Relaxed surfaces of Hf4BN2 (C2/m)

Miller indices refer to the conventional cell with roughly a = 10.8 Å, b = 3.3 Å, c = 5.6 Å, beta = 100.0°. A slab's termination, or an adsorbate's site, needn't be the most stable one. Unless it was free, the lattice is the bulk crystal's, which may come from another functional.

A (001) slab with H added as an adsorbate (B4HHf16N8), relaxed in r2SCAN with the first 18 atoms held:
29
Lattice="1.642 5.4637 0 -6.5682 0 0 0 0 24.5801" pbc="T T F"
Hf -4.926 1.525 6.368
Hf -1.642 1.525 6.368
N -3.284 2.814 6.938
N 0 2.814 6.938
Hf -4.926 4.373 7.62
Hf -1.642 4.373 7.62
B -4.926 0.42 8.275
B -1.642 0.42 8.275
Hf -3.284 1.907 9.028
Hf 0 1.907 9.028
N -4.926 3.447 9.642
N -1.642 3.447 9.642
Hf -3.284 4.793 10.328
Hf 0 4.793 10.328
Hf -4.926 2.548 11.752
Hf -1.642 2.548 11.752
N -3.284 3.893 12.438
N 0 3.893 12.438
Hf -4.927 5.417 13.056
Hf -1.642 5.428 13.051
B -4.925 1.456 13.8
B -1.643 1.454 13.805
Hf -3.29 2.955 14.456
Hf 0.005 2.967 14.472
N -4.925 4.49 15.164
N -1.644 4.518 15.153
Hf -4.933 0.349 15.694
Hf -1.638 0.356 15.701
H -3.283 1.55 16.315
